Relaxed structures from a DFT study of interstitial H near the interface of amorphous HfO2 on amorphous InGaZn4O7

They can include metastable forms and reference structures, such as a clean host or a free molecule. Learned potentials proposed many of the starting structures, and made any amorphous part.

A periodic cell (Ga11HHf40In11O157Zn44, charge -1), relaxed in r2SCAN:
264
Lattice="11 0 0 0 11 0 0 0 26.5684" pbc="T T T"
O 4.429 8.586 0.133
O 10.95 7.118 0.546
H 5.307 8.387 0.606
O 2.939 6.472 0.663
In 1.448 2.478 0.882
O 9.662 9.474 0.852
O 6.658 8.868 0.974
Zn 0.111 10.762 1.064
Zn 7.403 7.043 1.156
O 6.175 5.528 1.304
O 1.888 9.95 1.317
Zn 5.864 1.806 1.474
O 1.262 4.453 1.482
Zn 2.801 8.312 1.548
O 5.199 10.969 1.451
In 7.915 10.45 1.608
O 10.834 1.538 2.02
Zn 4.429 5.947 2.003
Zn 3.344 0.042 2.092
Zn 10.171 7.917 2.202
O 7.765 1.422 2.271
O 2.625 1.812 2.483
O 5.342 3.276 2.557
O 8.884 4.105 2.667
Zn 6.911 4.343 2.717
Ga 9.266 2.334 2.779
O 8.439 7.243 2.783
O 4.223 7.758 2.843
Zn 5.488 9.171 2.766
Zn 1.443 5.157 3.236
O 3.431 5.391 3.605
O 0.117 6.524 3.624
O 7.07 9.973 3.612
Zn 0.965 1.823 3.725
In 3.716 3.196 3.781
O 10.284 9.183 3.888
O 4.073 10.504 3.938
In 9.041 5.707 4.129
Zn 5.837 0.314 4.412
O 1.687 3.516 4.423
O 9.95 1.866 4.509
O 2.209 8.36 4.507
O 7.083 4.89 4.614
Zn 8.259 8.766 4.58
Ga 3.588 6.985 4.656
Zn 10.18 10.938 4.733
Ga 0.425 7.961 4.758
O 5.044 2.065 5.037
O 1.32 0.291 5.075
Ga 2.789 10.021 5.137
Zn 6.397 3.371 5.511
O 5.09 7.406 5.638
O 8.296 7.198 5.676
Zn 1.069 4.695 5.918
O 10.074 4.968 5.856
Zn 9.591 3.07 6.115
Zn 6.539 6.153 6.106
O 8.908 10.335 6.086
O 2.438 6.108 6.216
O 6.032 10.848 6.382
Ga 1.217 1.358 6.63
O 0.137 7.932 6.566
O 7.799 2.409 6.725
Zn 5.386 8.979 6.725
Zn 4.712 1.318 6.796
Ga 7.727 0.492 6.926
O 0.493 3.007 6.922
O 5.373 4.513 6.886
O 3.319 9.483 6.86
In 9.493 6.575 7.333
O 2.88 1.124 7.395
Zn 10.261 9.564 7.377
Zn 3.721 5.282 7.493
Zn 2.017 7.68 7.547
O 0.087 0.337 7.682
O 7.666 5.524 7.962
O 6.374 8.338 8.324
In 6.633 3.644 8.419
O 5.248 2.027 8.531
Ga 2.697 10.471 8.456
O 7.733 0.271 8.744
Zn 0.658 3.892 8.716
O 10.729 5.59 8.743
O 3.487 6.912 8.829
O 9.445 8.399 8.755
O 1.465 9.124 8.82
O 2.623 4.156 8.883
Zn 3.337 2.371 9.217
Ga 0.253 0.944 9.427
Zn 4.659 8.363 9.404
Zn 5.786 0.528 9.609
In 6.752 6.453 9.59
O 4.219 10.257 9.594
O 2.058 0.793 9.826
O 10.681 2.614 9.818
In 7.74 9.342 9.782
O 5.349 4.911 10.052
In 10.973 8.957 10.318
Zn 8.298 1.375 10.414
O 7.386 3.132 10.438
In 3.294 5.527 10.445
O 10.131 10.901 10.394
Ga 10.305 5.93 10.473
O 6.066 8.013 10.834
O 8.449 6.141 10.888
O 4.068 2.12 11.069
O 0.566 7.123 11.097
O 6.942 10.996 11.102
Zn 5.581 3.37 11.359
In 3.349 0.007 11.522
O 8.96 8.88 11.509
Zn 8.429 4.288 11.643
O 10.426 4.571 11.745
Zn 10.779 2.642 11.769
O 1.608 9.818 11.946
O 2.283 4.622 12.097
O 3.728 6.889 12.139
Zn 2.089 7.972 12.175
Zn 9.406 10.645 12.238
O 9.099 1.619 12.31
Zn 2.738 2.7 12.399
Zn 8.307 7.395 12.534
Ga 5.193 7.967 12.515
O 4.719 9.748 12.603
Zn 6.389 10.797 12.935
O 1.021 1.849 12.996
Zn 0.598 5.47 13.062
O 5.157 4.02 13.187
O 6.541 7.063 13.426
O 3.721 0.951 13.487
O 8.196 4.135 13.589
Zn 3.514 5.165 13.597
Zn 1.054 10.889 13.679
O 6.55 1.625 13.803
O 1.387 7.158 13.791
Ga 8.275 2.296 13.858
O 9.535 6.701 13.902
O 10.207 10.011 13.89
Zn 6.489 5.117 13.967
Zn 10.743 8.158 14.311
O 7.144 9.614 14.31
O 2.962 3.236 14.411
Zn 4.082 10.28 14.606
Hf 4.81 2.254 14.676
O 10.947 4.309 14.659
O 4.504 8.254 14.795
O 2.174 9.768 14.91
Hf 1.143 2.723 14.986
O 9.302 1.56 15.201
Hf 9.279 5.281 15.334
O 3.112 5.789 15.433
Hf 2.571 7.746 15.425
Hf 8.734 10.36 15.369
Hf 6.497 7.873 15.524
O 0.962 0.902 15.637
O 7.254 5.922 15.617
O 4.767 0.719 16.046
O 5.113 3.789 16.053
O 8.459 8.376 16.122
O 0.63 7.985 16.165
O 8.195 3.796 16.261
O 7.53 0.485 16.562
O 10.225 10.037 16.64
O 1.847 3.337 16.827
Hf 1.29 10.299 16.865
O 5.367 6.568 17.034
O 5.878 9.11 17.04
Hf 3.401 4.653 17.095
O 9.805 6.047 17.133
Hf 8.728 2.091 17.226
O 2.876 8.784 17.22
Hf 6.593 4.738 17.375
Hf 10.073 8.057 17.452
Hf 5.839 0.079 17.672
O 1.944 0.699 18.104
O 10.254 3.533 18.071
Hf 4.456 7.939 18.19
O 10.145 1.054 18.312
O 7.236 2.872 18.345
O 2.958 6.224 18.319
Hf 0.913 2.312 18.512
O 4.88 4.278 18.511
O 0.301 9.407 18.655
O 7.677 5.844 18.765
O 8.733 8.67 18.925
O 7.484 0.289 19.025
O 4.724 9.883 18.99
O 5.078 1.493 19.225
Hf 9.567 5.12 19.18
O 2.303 3.788 19.255
O 0.28 6.85 19.331
Hf 9.354 10.612 19.563
O 5.608 7.403 19.835
Hf 4.178 3.228 20.082
Hf 1.841 5.679 20.068
Hf 7.201 1.992 20.318
Hf 7.645 7.657 20.269
O 8.64 3.644 20.387
Hf 1.054 8.773 20.366
O 0.629 1.993 20.524
O 2.744 7.577 20.617
O 2.386 10.309 20.575
Hf 4.346 10.968 20.576
O 10.941 4.67 20.731
O 8.976 1.124 20.854
O 8.979 6.402 20.94
O 5.884 3.414 21.12
O 10.87 10.348 21.056
O 3.329 1.666 21.212
O 3.575 5.02 21.183
O 8.342 9.514 21.296
O 6.159 0.509 21.438
Hf 10.012 2.742 21.558
Hf 4.677 7.37 21.665
Hf 1.574 0.714 21.85
O 4.702 9.428 21.912
O 6.705 7.963 22.144
O 10.934 7.999 22.061
O 1.382 5.952 22.313
Hf 10.214 5.888 22.464
O 7.842 2.533 22.677
O 5.733 5.885 22.661
Hf 6.629 10.01 22.679
Hf 9.886 9.875 22.849
O 10.826 1.148 22.953
O 1.73 3.261 22.972
Hf 6.532 4.071 22.973
O 1.632 9.736 23.016
Hf 2.941 4.7 23.116
O 10.288 3.94 23.194
O 3.523 7.192 23.349
O 8.266 5.494 23.442
Hf 1.504 7.733 23.456
O 8.282 10.897 23.547
O 4.607 3.505 23.638
O 2.331 1 23.81
O 8.812 8.285 23.796
Hf 7.099 7.083 24.101
O 5.72 0.633 24.244
Hf 0.526 2.463 24.497
O 10.955 6.732 24.471
O 6.073 8.923 24.498
Hf 7.759 1.519 24.636
O 10.802 9.636 24.737
Hf 4.023 1.928 24.852
Zn 9.125 4.158 24.895
O 2.444 5.607 24.893
O 7.171 3.587 24.971
Hf 1.835 10.432 25.04
O 9.535 2.104 25.106
O 5.58 6.132 25.268
O 2.223 8.414 25.261
Hf 3.842 7.061 25.442
O 2.372 2.901 25.624
O 3.671 0.036 25.749
O 10.954 4.114 25.726
Hf 9.828 8.096 25.658
O 8.172 6.985 25.913
O 0.781 0.874 26.047
Hf 5.583 10.304 25.979
O 7.338 0.319 26.273
Zn 5.921 4.383 26.291
O 5.114 2.58 26.37
Hf 1.064 5.614 26.437

A periodic cell (Ga11HHf40In11O157Zn44, charge +1), relaxed in HSE06:
264
Lattice="11 0 0 0 11 0 0 0 26.5684" pbc="T T T"
O 4.393 8.625 0.112
O 10.951 7.11 0.54
O 2.935 6.505 0.646
In 1.437 2.524 0.853
O 6.785 8.955 0.87
O 9.731 9.481 0.881
Zn 0.163 10.784 1.043
Zn 7.343 7.081 1.081
Zn 6.166 1.634 1.196
O 6.127 5.53 1.315
Zn 2.845 8.403 1.415
O 1.284 4.487 1.458
O 1.875 10.008 1.495
O 5.17 10.962 1.509
H 4.897 3.293 1.553
In 8.016 10.442 1.597
O 10.856 1.58 2.023
Zn 4.392 6.094 1.96
Zn 3.34 0.12 2.152
Zn 10.166 7.884 2.177
O 7.824 1.385 2.337
O 5.297 3.181 2.447
Zn 5.526 9.134 2.447
O 2.622 1.918 2.485
O 8.857 4.095 2.685
Zn 6.898 4.387 2.673
Ga 9.302 2.346 2.784
O 8.419 7.211 2.762
O 4.201 7.832 2.879
Zn 1.458 5.183 3.198
O 7.044 9.913 3.547
O 3.47 5.404 3.605
Zn 0.974 1.844 3.72
O 0.1 6.505 3.66
In 3.678 3.227 3.818
O 10.237 9.164 3.915
O 3.962 10.642 4.022
In 9.019 5.69 4.123
Zn 5.785 0.198 4.357
O 1.677 3.554 4.443
Zn 8.213 8.66 4.436
O 9.959 1.875 4.512
O 7.026 4.873 4.568
Ga 3.598 7.048 4.617
O 2.173 8.363 4.587
Zn 10.139 10.934 4.741
Ga 0.388 7.955 4.771
O 5.042 2.139 4.983
O 1.258 0.313 5.094
Ga 2.725 10.043 5.166
Zn 6.408 3.381 5.557
O 8.256 7.167 5.658
O 5.04 7.408 5.692
Zn 1.021 4.717 5.923
O 10.02 4.962 5.855
Zn 9.58 3.058 6.117
Zn 6.499 6.156 6.075
O 8.885 10.404 6.112
O 2.387 6.105 6.245
O 6.007 10.883 6.345
Ga 1.181 1.364 6.648
O 0.068 7.93 6.571
Zn 4.677 1.338 6.728
O 7.78 2.428 6.733
Zn 5.348 9.004 6.755
Ga 7.684 0.516 6.937
O 0.47 3.013 6.93
O 5.357 4.537 6.893
O 3.294 9.515 6.876
In 9.446 6.579 7.327
O 2.861 1.144 7.367
Zn 10.192 9.576 7.373
Zn 3.701 5.329 7.5
Zn 1.986 7.684 7.55
O 0.089 0.326 7.701
O 7.623 5.543 7.993
O 6.334 8.369 8.353
O 5.238 2.046 8.473
In 6.556 3.699 8.459
Ga 2.67 10.481 8.461
O 7.686 0.28 8.743
Zn 0.646 3.907 8.732
O 10.675 5.588 8.725
O 9.381 8.402 8.743
O 3.482 6.919 8.845
O 1.441 9.126 8.814
O 2.614 4.175 8.897
Zn 3.325 2.379 9.2
Ga 0.248 0.941 9.439
Zn 4.633 8.372 9.475
Zn 5.74 0.564 9.603
In 6.75 6.492 9.616
O 4.192 10.271 9.59
O 2.054 0.802 9.803
O 10.695 2.609 9.818
In 7.699 9.37 9.801
O 5.357 4.928 10.03
In 10.929 8.961 10.281
Zn 8.257 1.376 10.433
O 7.363 3.145 10.41
O 10.117 10.893 10.376
In 3.306 5.538 10.455
Ga 10.281 5.946 10.458
O 8.435 6.139 10.876
O 6.076 8.022 10.855
O 4.081 2.11 11.028
O 6.903 0.011 11.083
O 0.523 7.154 11.053
Zn 5.57 3.372 11.375
In 3.338 0.009 11.526
O 8.935 8.89 11.48
Zn 8.432 4.292 11.635
O 10.432 4.581 11.708
Zn 10.771 2.65 11.775
O 1.6 9.848 11.921
O 3.709 6.975 12.015
O 2.32 4.629 12.084
Zn 2.051 7.996 12.153
Zn 9.429 10.641 12.235
O 9.085 1.621 12.288
Zn 2.758 2.692 12.402
Zn 8.306 7.412 12.543
Ga 5.166 7.979 12.569
O 4.717 9.768 12.581
Zn 6.377 10.811 12.936
O 1.029 1.863 12.974
Zn 0.555 5.478 13.074
O 5.147 4.037 13.172
O 3.732 0.972 13.446
O 6.544 7.053 13.412
O 8.186 4.123 13.558
Zn 3.479 5.109 13.646
Zn 1.049 10.892 13.689
O 6.546 1.641 13.781
O 1.398 7.149 13.761
Ga 8.273 2.294 13.856
O 9.557 6.681 13.877
O 10.206 9.998 13.874
Zn 6.496 5.111 13.972
Zn 10.748 8.146 14.325
O 7.17 9.616 14.28
O 2.96 3.218 14.411
O 10.934 4.291 14.637
Zn 4.075 10.287 14.598
Hf 4.814 2.254 14.681
O 4.516 8.221 14.708
O 2.187 9.753 14.889
Hf 1.137 2.714 14.987
O 9.3 1.55 15.182
Hf 9.282 5.282 15.346
O 3.1 5.78 15.447
Hf 2.577 7.738 15.407
Hf 8.745 10.352 15.372
Hf 6.512 7.869 15.514
O 0.971 0.883 15.6
O 7.271 5.919 15.608
O 4.774 0.708 16.015
O 5.112 3.793 16.04
O 0.644 7.965 16.146
O 8.474 8.368 16.103
O 8.198 3.79 16.24
O 7.542 0.48 16.556
O 10.248 10.019 16.618
O 1.832 3.33 16.812
Hf 1.307 10.292 16.857
O 5.389 6.58 17.011
O 5.873 9.117 16.999
Hf 3.389 4.646 17.123
O 9.818 6.044 17.134
Hf 8.736 2.091 17.22
O 2.901 8.775 17.182
Hf 6.596 4.732 17.367
Hf 10.094 8.055 17.45
Hf 5.849 0.08 17.662
O 1.941 0.706 18.077
O 10.254 3.52 18.058
Hf 4.477 7.939 18.173
O 10.145 1.046 18.302
O 7.249 2.873 18.33
O 2.983 6.232 18.325
Hf 0.912 2.31 18.511
O 4.89 4.268 18.497
O 0.329 9.399 18.633
O 7.685 5.839 18.761
O 8.755 8.665 18.918
O 7.488 0.283 19.017
O 4.736 9.885 18.965
O 5.099 1.488 19.218
O 2.326 3.798 19.214
Hf 9.563 5.098 19.187
O 0.313 6.86 19.344
Hf 9.358 10.61 19.562
O 5.62 7.41 19.821
Hf 4.186 3.225 20.08
Hf 1.856 5.68 20.076
Hf 7.658 7.636 20.246
Hf 7.205 1.978 20.307
O 8.65 3.626 20.381
Hf 1.065 8.767 20.357
O 0.636 1.99 20.518
O 2.747 7.567 20.638
O 2.403 10.303 20.584
Hf 4.363 10.963 20.561
O 10.95 4.665 20.724
O 8.979 1.116 20.852
O 8.997 6.389 20.926
O 10.874 10.334 21.043
O 5.895 3.401 21.113
O 3.338 1.661 21.179
O 3.576 4.994 21.191
O 8.345 9.506 21.289
O 6.164 0.51 21.445
Hf 10.02 2.727 21.558
Hf 4.687 7.361 21.658
Hf 1.593 0.717 21.841
O 4.744 9.419 21.875
O 6.726 7.93 22.123
O 10.959 7.988 22.061
O 1.401 5.937 22.314
Hf 10.234 5.881 22.448
Hf 6.656 9.976 22.64
O 7.853 2.518 22.683
O 5.722 5.869 22.67
Hf 9.909 9.853 22.843
O 10.853 1.151 22.95
O 1.74 3.256 22.973
Hf 6.532 4.056 22.96
O 1.603 9.746 23.016
Hf 2.957 4.684 23.135
O 10.302 3.935 23.186
O 8.265 5.468 23.43
O 3.561 7.29 23.356
Hf 1.537 7.72 23.446
O 8.284 10.854 23.569
O 4.617 3.488 23.666
O 2.397 1.003 23.793
O 8.843 8.253 23.773
Hf 7.119 7.069 24.076
O 5.723 0.68 24.328
Hf 0.534 2.48 24.488
O 10.974 6.721 24.472
O 6.093 8.92 24.461
Hf 7.771 1.501 24.6
O 10.776 9.667 24.747
Hf 4.049 1.899 24.893
Zn 9.129 4.141 24.876
O 2.47 5.674 24.859
O 7.16 3.557 24.964
Hf 1.837 10.447 24.999
O 9.538 2.11 25.105
O 5.602 6.171 25.261
O 2.148 8.427 25.266
Hf 3.887 7.172 25.458
O 2.378 2.916 25.616
Hf 9.855 8.082 25.628
O 10.973 4.115 25.73
O 3.662 0.034 25.777
O 8.199 6.972 25.895
O 0.807 0.889 26.045
Hf 5.562 10.175 26.032
Zn 5.916 4.46 26.181
O 7.27 0.448 26.375
Hf 1.086 5.641 26.382
O 5.039 2.708 26.505

A periodic cell (Ga11HHf40In11O157Zn44, charge +1), relaxed in HSE06:
264
Lattice="11 0 0 0 11 0 0 0 26.5684" pbc="T T T"
O 4.499 8.653 0.059
O 2.975 6.506 0.628
O 10.96 7.137 0.556
H 5.811 8.502 0.728
In 1.465 2.488 0.868
O 9.611 9.485 0.921
Zn 0.092 10.77 1.046
Zn 7.502 6.837 1.194
O 6.663 8.625 1.25
O 6.161 5.433 1.343
Zn 5.882 1.789 1.399
O 1.302 4.464 1.445
Zn 2.882 8.377 1.409
O 1.878 9.98 1.375
O 5.271 10.919 1.419
In 7.811 10.43 1.563
Zn 3.389 0.056 2.038
O 10.877 1.547 2.043
Zn 4.429 6.008 1.974
O 7.817 1.391 2.216
Zn 10.194 7.921 2.21
O 2.66 1.822 2.457
O 5.44 3.117 2.676
O 8.903 4.062 2.721
Ga 9.294 2.295 2.767
Zn 6.927 4.283 2.752
O 8.51 7.168 2.827
O 4.154 7.757 2.877
Zn 5.454 9.124 2.898
Zn 1.492 5.144 3.193
O 3.478 5.364 3.608
O 7.076 9.974 3.635
Zn 1.003 1.807 3.713
In 3.737 3.18 3.747
O 0.162 6.471 3.693
O 10.298 9.147 3.942
O 4.082 10.502 3.937
In 9.074 5.656 4.16
Zn 5.828 0.327 4.428
O 1.728 3.497 4.416
O 9.961 1.832 4.512
Zn 8.278 8.714 4.537
O 7.11 4.855 4.649
O 2.21 8.348 4.614
Ga 3.584 6.973 4.654
Zn 10.178 10.917 4.748
Ga 0.434 7.921 4.796
O 1.353 0.301 5.089
O 5 2.067 5.095
Ga 2.804 10.021 5.14
Zn 6.369 3.358 5.535
O 5.085 7.406 5.639
O 8.299 7.175 5.696
Zn 1.068 4.667 5.895
O 10.068 4.935 5.884
Zn 9.592 3.034 6.109
Zn 6.536 6.147 6.083
O 8.918 10.357 6.118
O 2.435 6.074 6.23
O 6.046 10.847 6.387
Ga 1.226 1.342 6.647
O 0.114 7.895 6.597
O 7.795 2.396 6.737
Zn 4.706 1.281 6.828
Zn 5.38 8.972 6.758
O 0.504 2.986 6.918
O 5.38 4.525 6.91
O 3.356 9.541 6.868
Ga 7.724 0.486 6.954
In 9.474 6.554 7.348
O 2.876 1.139 7.431
Zn 10.242 9.546 7.392
Zn 3.721 5.285 7.518
Zn 1.992 7.644 7.573
O 0.112 0.312 7.691
O 7.654 5.517 8.013
In 6.599 3.67 8.448
O 6.355 8.333 8.36
O 5.267 2.032 8.534
Ga 2.692 10.464 8.472
Zn 0.655 3.884 8.72
O 10.705 5.572 8.741
O 7.721 0.254 8.759
O 3.488 6.904 8.844
O 9.416 8.382 8.759
O 1.46 9.114 8.81
O 2.624 4.157 8.904
Zn 3.331 2.362 9.226
Ga 0.26 0.921 9.435
Zn 4.651 8.354 9.475
Zn 5.76 0.537 9.643
In 6.76 6.463 9.625
O 4.208 10.251 9.605
O 2.057 0.773 9.835
O 10.704 2.59 9.811
In 7.727 9.342 9.804
O 5.359 4.914 10.037
In 10.96 8.952 10.306
Zn 8.274 1.363 10.434
O 7.377 3.132 10.417
O 10.132 10.877 10.381
In 3.311 5.523 10.461
Ga 10.295 5.93 10.47
O 8.448 6.126 10.886
O 6.085 8.001 10.86
O 4.081 2.096 11.05
O 0.545 7.133 11.057
O 6.932 10.984 11.1
Zn 5.575 3.361 11.371
O 8.953 8.869 11.489
In 3.329 10.992 11.538
Zn 8.441 4.278 11.642
O 10.439 4.562 11.716
Zn 10.777 2.631 11.769
O 1.594 9.816 11.926
O 3.718 6.947 12.036
O 2.317 4.617 12.085
Zn 2.062 7.97 12.17
Zn 9.42 10.628 12.237
O 9.091 1.611 12.293
Zn 2.755 2.682 12.408
Zn 8.307 7.397 12.55
Ga 5.173 7.967 12.566
O 4.716 9.753 12.58
Zn 6.371 10.798 12.945
O 1.028 1.844 12.978
Zn 0.557 5.461 13.083
O 5.148 4.024 13.174
O 6.543 7.044 13.42
O 3.728 0.951 13.458
O 8.185 4.112 13.564
Zn 3.485 5.105 13.638
Zn 1.038 10.877 13.695
O 6.544 1.629 13.782
O 1.391 7.135 13.773
Ga 8.271 2.282 13.858
O 9.554 6.669 13.884
O 10.198 9.988 13.88
Zn 6.494 5.101 13.973
Zn 10.741 8.137 14.332
O 7.162 9.604 14.288
O 2.957 3.208 14.412
O 10.93 4.279 14.644
Zn 4.068 10.273 14.607
Hf 4.811 2.245 14.68
O 4.509 8.219 14.721
O 2.175 9.741 14.891
Hf 1.133 2.701 14.985
O 9.295 1.542 15.188
Hf 9.275 5.269 15.348
O 3.098 5.77 15.44
Hf 2.569 7.728 15.415
Hf 8.736 10.341 15.377
Hf 6.504 7.861 15.521
O 0.966 0.873 15.607
O 7.262 5.91 15.612
O 4.764 0.704 16.02
O 5.105 3.784 16.043
O 8.466 8.358 16.108
O 8.186 3.781 16.242
O 0.637 7.956 16.155
O 7.527 0.474 16.552
O 10.241 10.008 16.623
O 1.823 3.32 16.813
Hf 1.298 10.285 16.863
O 5.377 6.577 17.011
O 5.865 9.112 17.009
Hf 3.379 4.636 17.114
O 9.807 6.034 17.135
Hf 8.72 2.081 17.221
O 2.89 8.777 17.185
Hf 6.582 4.728 17.366
Hf 10.088 8.045 17.457
Hf 5.835 0.077 17.664
O 1.929 0.698 18.09
O 10.238 3.514 18.063
Hf 4.464 7.941 18.171
O 10.136 1.04 18.296
O 7.231 2.874 18.329
O 2.959 6.228 18.306
Hf 0.897 2.306 18.509
O 4.873 4.27 18.498
O 0.318 9.397 18.641
O 7.671 5.845 18.758
O 8.74 8.667 18.911
O 7.474 0.29 19.008
O 4.714 9.888 18.967
O 5.074 1.494 19.218
O 2.307 3.798 19.215
Hf 9.549 5.096 19.183
O 0.286 6.862 19.334
Hf 9.341 10.611 19.56
O 5.606 7.408 19.815
Hf 4.167 3.228 20.081
Hf 1.841 5.689 20.052
Hf 7.645 7.63 20.232
Hf 7.182 1.988 20.302
O 8.623 3.639 20.38
Hf 1.044 8.769 20.366
O 0.613 2.001 20.519
O 2.732 7.574 20.614
O 2.383 10.297 20.612
Hf 4.339 10.969 20.562
O 10.931 4.67 20.722
O 8.957 1.127 20.836
O 8.98 6.387 20.924
O 10.852 10.345 21.045
O 5.871 3.407 21.118
O 3.313 1.665 21.187
O 3.559 5.018 21.174
O 8.342 9.501 21.279
O 6.151 0.505 21.421
Hf 9.989 2.735 21.555
Hf 4.677 7.368 21.647
Hf 1.556 0.725 21.838
O 4.731 9.418 21.87
O 6.721 7.928 22.114
O 10.928 7.989 22.068
O 1.373 5.96 22.304
Hf 10.215 5.889 22.442
Hf 6.666 9.972 22.602
O 7.834 2.53 22.677
O 5.711 5.889 22.675
O 10.817 1.174 22.948
Hf 9.909 9.863 22.859
O 1.736 3.284 22.995
Hf 6.518 4.075 22.964
O 1.501 9.755 23.035
Hf 2.932 4.734 23.115
O 10.279 3.944 23.184
O 3.536 7.267 23.34
O 8.253 5.498 23.444
Hf 1.51 7.722 23.464
O 8.271 10.889 23.515
O 4.59 3.546 23.643
O 2.327 1.002 23.79
O 8.818 8.283 23.803
Hf 7.098 7.089 24.093
O 5.647 0.714 24.249
O 6.078 8.956 24.442
Hf 0.488 2.513 24.49
O 10.956 6.758 24.488
Hf 7.745 1.502 24.597
Hf 3.968 1.983 24.833
O 10.734 9.702 24.805
Zn 9.088 4.161 24.88
O 2.429 5.706 24.852
O 7.133 3.566 24.954
Hf 1.771 10.467 25.021
O 9.497 2.125 25.107
O 5.593 6.155 25.278
O 2.192 8.466 25.253
Hf 3.89 7.164 25.44
O 2.321 2.962 25.609
O 10.917 4.161 25.722
Hf 9.824 8.106 25.663
O 3.587 0.123 25.786
O 8.162 7.013 25.934
Hf 5.463 10.355 25.869
O 0.757 0.92 26.061
O 7.287 0.232 26.223
Zn 5.876 4.39 26.244
O 5.035 2.615 26.397
Hf 1.071 5.639 26.394
